Relaxed structures: F-43m CdTe(100) on C2/m Al2O3(100)

4 cells of CdTe(100) on 5 of Al2O3(100), with [010] along [011]; the film is strained by −0.5% and −3.9% in the plane and +3.2% along its normal. The learned potential PET-MAD placed the film on the substrate, for up to three pairs of terminations. DFT then relaxed up to 6 Å on each side of the interface, with the rest of the substrate held and the rest of the film rigid, and the same atoms of each slab alone.

The strained slab of F-43m CdTe(100) alone (28 Cd and 28 Te atoms), relaxed in r2SCAN+rVV10:
56
Lattice="2.9028 5.6097 0 -11.6114 5.6097 0 0 0 33.6" pbc="T T F"
Cd -5.786 2.828 6.584
Te -3.287 3.646 6.637
Te 0.428 4.819 6.639
Cd -11.587 5.635 6.587
Te -9.088 6.452 6.636
Te -5.383 7.623 6.637
Cd -2.883 1.427 8.389
Cd -8.688 4.232 8.387
Cd -4.334 5.635 8.403
Cd -10.137 8.439 8.404
Te -0.707 2.116 10.058
Te -6.512 4.921 10.057
Te -2.159 6.35 10.059
Te -7.963 9.155 10.058
Cd -5.783 2.831 11.768
Cd -1.428 4.233 11.768
Cd -11.588 5.636 11.768
Cd -7.234 7.038 11.768
Te -3.606 3.532 13.417
Te 0.748 4.935 13.417
Te -9.412 6.337 13.417
Te -5.058 7.74 13.417
Cd -2.88 1.429 15.137
Cd -8.685 4.233 15.137
Cd -4.331 5.636 15.137
Cd -10.137 8.441 15.137
Te -0.703 2.13 16.785
Te -6.509 4.935 16.785
Te -2.155 6.337 16.785
Te -7.96 9.142 16.785
Cd -5.783 2.831 18.506
Cd -1.428 4.233 18.506
Cd -11.588 5.636 18.506
Cd -7.234 7.038 18.506
Te -3.606 3.532 20.154
Te 0.748 4.935 20.154
Te -9.412 6.337 20.154
Te -5.058 7.74 20.154
Cd -2.88 1.429 21.874
Cd -8.685 4.233 21.874
Cd -4.331 5.636 21.874
Cd -10.137 8.441 21.874
Te -0.713 2.116 23.516
Te -6.519 4.921 23.516
Te -2.141 6.34 23.517
Te -7.946 9.145 23.517
Cd -1.415 4.231 25.24
Cd -7.22 7.035 25.24
Cd -5.777 2.828 25.255
Cd -11.583 5.633 25.255
Te -3.714 3.902 26.94
Te 0.87 4.563 26.948
Te -9.52 6.706 26.94
Te -4.935 7.368 26.948
Cd -2.868 1.43 27.016
Cd -8.674 4.235 27.016

The interface (80 Al, 28 Cd, 120 O and 28 Te atoms), relaxed in r2SCAN+rVV10:
256
Lattice="2.9028 5.6097 0 -11.6114 5.6097 0 0 0 61.44" pbc="T T F"
O -1.451 1.139 6.737
O -10.16 6.749 6.737
O -7.257 6.749 6.737
O -4.354 6.749 6.737
O -1.451 6.749 6.737
O -7.258 4.311 6.761
O -4.355 4.311 6.761
O -1.452 4.311 6.761
O 1.451 4.311 6.761
O -7.258 9.92 6.761
Al -8.708 5.534 6.995
Al -5.805 5.534 6.995
Al -2.902 5.534 6.995
Al 0 5.534 6.995
Al -8.708 11.144 6.995
Al -4.354 2.719 7.575
Al -1.451 2.719 7.575
Al -10.159 8.329 7.575
Al -7.256 8.329 7.575
Al -4.354 8.329 7.575
O -2.902 2.703 8.59
O 0.001 2.703 8.59
O -8.708 8.312 8.59
O -5.805 8.312 8.59
O -2.902 8.312 8.59
O -8.708 5.559 8.814
O -5.805 5.559 8.814
O -2.902 5.559 8.814
O 0.001 5.559 8.814
O -8.708 11.168 8.814
Al -10.159 5.522 9.781
Al -7.256 5.522 9.781
Al -4.354 5.522 9.781
Al -1.451 5.522 9.781
Al 1.452 5.522 9.781
Al -2.902 2.798 10.472
Al 0.001 2.798 10.472
Al -8.708 8.408 10.472
Al -5.805 8.408 10.472
Al -2.902 8.408 10.472
O -7.256 3.965 10.564
O -4.354 3.965 10.564
O -1.451 3.965 10.564
O 1.452 3.965 10.564
O -7.256 9.575 10.564
O -1.451 1.454 10.67
O -10.159 7.064 10.67
O -7.256 7.064 10.67
O -4.353 7.064 10.67
O -1.451 7.064 10.67
O -2.903 2.636 12.418
O 0 2.636 12.418
O -8.709 8.245 12.418
O -5.806 8.245 12.418
O -2.903 8.245 12.418
O 0 0.106 12.546
O -8.709 5.715 12.546
O -5.806 5.715 12.546
O -2.903 5.715 12.546
O 0 5.715 12.546
Al -1.451 1.284 12.588
Al -10.16 6.894 12.588
Al -7.257 6.894 12.588
Al -4.354 6.894 12.588
Al -1.451 6.894 12.588
Al -5.806 4.162 13.356
Al -2.903 4.162 13.356
Al 0 4.162 13.356
Al -8.709 9.772 13.356
Al -5.806 9.772 13.356
O -7.257 4.113 14.338
O -4.354 4.113 14.338
O -1.451 4.113 14.338
O 1.451 4.113 14.338
O -7.257 9.722 14.338
O -1.451 1.406 14.446
O -10.16 7.016 14.446
O -7.257 7.016 14.446
O -4.354 7.016 14.446
O -1.451 7.016 14.446
Al 0 1.357 15.428
Al -8.709 6.966 15.428
Al -5.806 6.966 15.428
Al -2.903 6.966 15.428
Al 0 6.966 15.428
Al -7.257 4.235 16.196
Al -4.354 4.235 16.196
Al -1.451 4.235 16.196
Al 1.451 4.235 16.196
O -8.709 5.413 16.238
O -5.806 5.413 16.238
O -2.903 5.413 16.238
O 0 5.413 16.238
Al -7.257 9.845 16.196
O -8.709 11.023 16.238
O -5.806 2.883 16.366
O -2.903 2.883 16.366
O 0 2.883 16.366
O -8.709 8.493 16.366
O -5.806 8.493 16.366
O -7.257 4.061 18.119
O -4.354 4.061 18.119
O -1.451 4.061 18.119
O 1.451 4.061 18.119
O -7.257 9.671 18.119
O -1.451 1.531 18.248
O -10.16 7.141 18.248
O -7.257 7.141 18.248
O -4.354 7.141 18.248
O -1.451 7.141 18.248
Al -2.903 2.709 18.29
Al 0 2.709 18.29
Al -8.709 8.319 18.29
Al -5.806 8.319 18.29
Al -2.903 8.319 18.29
Al -10.16 5.587 19.058
Al -7.257 5.587 19.058
Al -4.354 5.587 19.058
Al -1.451 5.587 19.058
Al 1.451 5.587 19.058
O -8.709 5.538 20.039
O -5.806 5.538 20.039
O -2.903 5.538 20.039
O 0 5.538 20.039
O -8.709 11.148 20.039
O -5.806 2.831 20.148
O -2.903 2.831 20.148
O 0 2.831 20.148
O -8.709 8.441 20.148
O -5.806 8.441 20.148
Al -4.354 2.782 21.13
Al -1.451 2.782 21.13
Al -10.16 8.391 21.13
Al -7.257 8.391 21.13
Al -4.354 8.392 21.13
Al 0 0.05 21.898
O -1.451 1.228 21.94
Al -8.709 5.66 21.898
Al -5.806 5.66 21.898
Al -2.903 5.66 21.898
Al 0 5.66 21.898
O -10.16 6.838 21.94
O -7.257 6.838 21.94
O -4.354 6.838 21.94
O -1.451 6.838 21.94
O -7.257 4.308 22.068
O -4.354 4.308 22.068
O -1.451 4.308 22.068
O 1.451 4.308 22.068
O -7.257 9.918 22.068
O -8.708 5.484 23.821
O -5.806 5.485 23.821
O -2.902 5.483 23.82
O 0.003 5.486 23.827
O -8.709 11.098 23.825
O -5.805 2.976 23.931
O -2.9 2.971 23.941
O 0 2.973 23.942
O -8.708 8.585 23.93
O -5.805 8.586 23.935
Al -7.255 4.143 24.011
Al -4.352 4.14 24.013
Al -1.45 4.14 24.013
Al 1.452 4.143 24.014
Al -7.258 9.753 24.011
Al -2.895 1.415 24.728
Al -0.003 1.416 24.726
Al -8.708 7.028 24.706
Al -5.805 7.027 24.709
Al -2.9 7.027 24.703
O -1.448 1.38 25.705
O -10.154 6.989 25.68
O -7.257 6.991 25.675
O -4.351 6.991 25.672
O -1.455 6.989 25.677
O -7.253 4.239 25.895
O -4.357 4.241 25.895
O -1.454 4.238 25.894
O 1.459 4.235 25.896
O -7.257 9.845 25.893
Al -8.708 4.221 26.898
Al -5.805 4.221 26.912
Al -2.905 4.222 26.905
Al 0.002 4.217 26.899
Al -8.705 9.828 26.912
Al -1.443 1.408 27.544
Al -10.159 7.016 27.494
Al -7.253 7.015 27.491
Al -4.352 7.013 27.486
Al -1.455 7.014 27.49
O -2.917 2.637 27.717
O 0.015 2.636 27.72
O -8.706 5.797 27.743
O -5.8 5.803 27.74
O -0.011 5.791 27.733
O -8.702 8.24 27.735
O -5.804 8.243 27.714
O -2.905 8.238 27.722
O 0.015 0.181 27.753
O -2.905 5.795 27.755
Te -7.753 4.199 30.607
Te -2.087 1.305 30.677
Cd -1.905 3.173 32.593
Cd 2.108 5.571 32.605
Cd -7.702 5.961 32.613
Cd -3.721 8.422 32.597
Te -4.33 2.982 34.164
Te 0.035 4.337 34.195
Te -10.132 5.788 34.169
Te -5.762 7.151 34.2
Cd 0.645 2.212 35.921
Cd -5.157 5.015 35.916
Cd -0.841 6.429 35.878
Cd -6.644 9.228 35.883
Te -1.538 1.516 37.54
Te -7.343 4.321 37.54
Te -2.989 5.723 37.54
Te -8.795 8.528 37.54
Cd -2.263 3.62 39.261
Cd 2.092 5.022 39.261
Cd -8.068 6.425 39.261
Cd -3.714 7.827 39.261
Te -4.44 2.919 40.909
Te -0.086 4.321 40.909
Te -10.246 5.723 40.909
Te -5.892 7.126 40.909
Cd 0.64 2.217 42.629
Cd -5.165 5.022 42.629
Cd -0.811 6.425 42.629
Cd -6.617 9.229 42.629
Te -1.538 1.516 44.278
Te -7.343 4.321 44.278
Te -2.989 5.723 44.278
Te -8.795 8.528 44.278
Cd -2.263 3.62 45.998
Cd 2.092 5.022 45.998
Cd -8.068 6.425 45.998
Cd -3.714 7.827 45.998
Te -4.44 2.919 47.646
Te -0.086 4.321 47.646
Te -10.246 5.723 47.646
Te -5.892 7.126 47.646
Cd 0.638 2.242 49.359
Cd -5.168 5.047 49.359
Cd -0.787 6.405 49.362
Cd -6.593 9.21 49.362
Te -1.528 1.519 51.035
Te -7.334 4.324 51.035
Te -2.985 5.734 51.013
Te -8.79 8.539 51.013
Cd -2.827 3.44 52.638
Cd -8.633 6.245 52.638
Cd 2.656 5.213 52.65
Cd -3.15 8.018 52.65
Te -4.424 2.889 54.72
Te -10.229 5.694 54.72

The strained slab of F-43m CdTe(100) alone (28 Cd and 28 Te atoms), relaxed in r2SCAN+rVV10:
56
Lattice="2.9028 5.6097 0 -11.6114 5.6097 0 0 0 38.4" pbc="T T F"
Te -1.586 1.491 7.102
Te -7.395 4.296 7.102
Cd -2.052 3.102 9.185
Cd 1.951 5.553 9.189
Cd -7.858 5.909 9.184
Cd -3.854 8.36 9.189
Te -4.414 2.93 10.748
Te -10.22 5.734 10.747
Te -0.061 4.325 10.767
Te -5.866 7.131 10.766
Cd 0.667 2.22 12.484
Cd -5.14 5.026 12.484
Cd -0.822 6.425 12.479
Cd -6.628 9.23 12.479
Te -1.528 1.517 14.122
Te -7.334 4.322 14.122
Te -2.979 5.724 14.122
Te -8.785 8.529 14.122
Cd -2.253 3.62 15.842
Cd 2.101 5.023 15.842
Cd -8.059 6.425 15.842
Cd -3.705 7.827 15.842
Te -4.431 2.919 17.49
Te -0.076 4.321 17.49
Te -10.236 5.724 17.49
Te -5.882 7.126 17.49
Cd 0.65 2.218 19.21
Cd -5.156 5.023 19.21
Cd -0.802 6.425 19.21
Cd -6.607 9.23 19.21
Te -1.528 1.517 20.859
Te -7.334 4.322 20.859
Te -2.979 5.724 20.859
Te -8.785 8.529 20.859
Cd -2.253 3.62 22.579
Cd 2.101 5.023 22.579
Cd -8.059 6.425 22.579
Cd -3.705 7.827 22.579
Te -4.431 2.919 24.228
Te -0.076 4.321 24.228
Te -10.236 5.724 24.228
Te -5.882 7.126 24.228
Cd 0.648 2.243 25.941
Cd -5.158 5.047 25.941
Cd -0.777 6.405 25.943
Cd -6.583 9.21 25.943
Te -1.518 1.52 27.616
Te -7.324 4.324 27.616
Te -2.975 5.735 27.594
Te -8.781 8.54 27.594
Cd -2.817 3.44 29.219
Cd 2.666 5.214 29.231
Cd -8.623 6.245 29.219
Cd -3.14 8.019 29.231
Te -4.414 2.889 31.301
Te -10.22 5.694 31.301
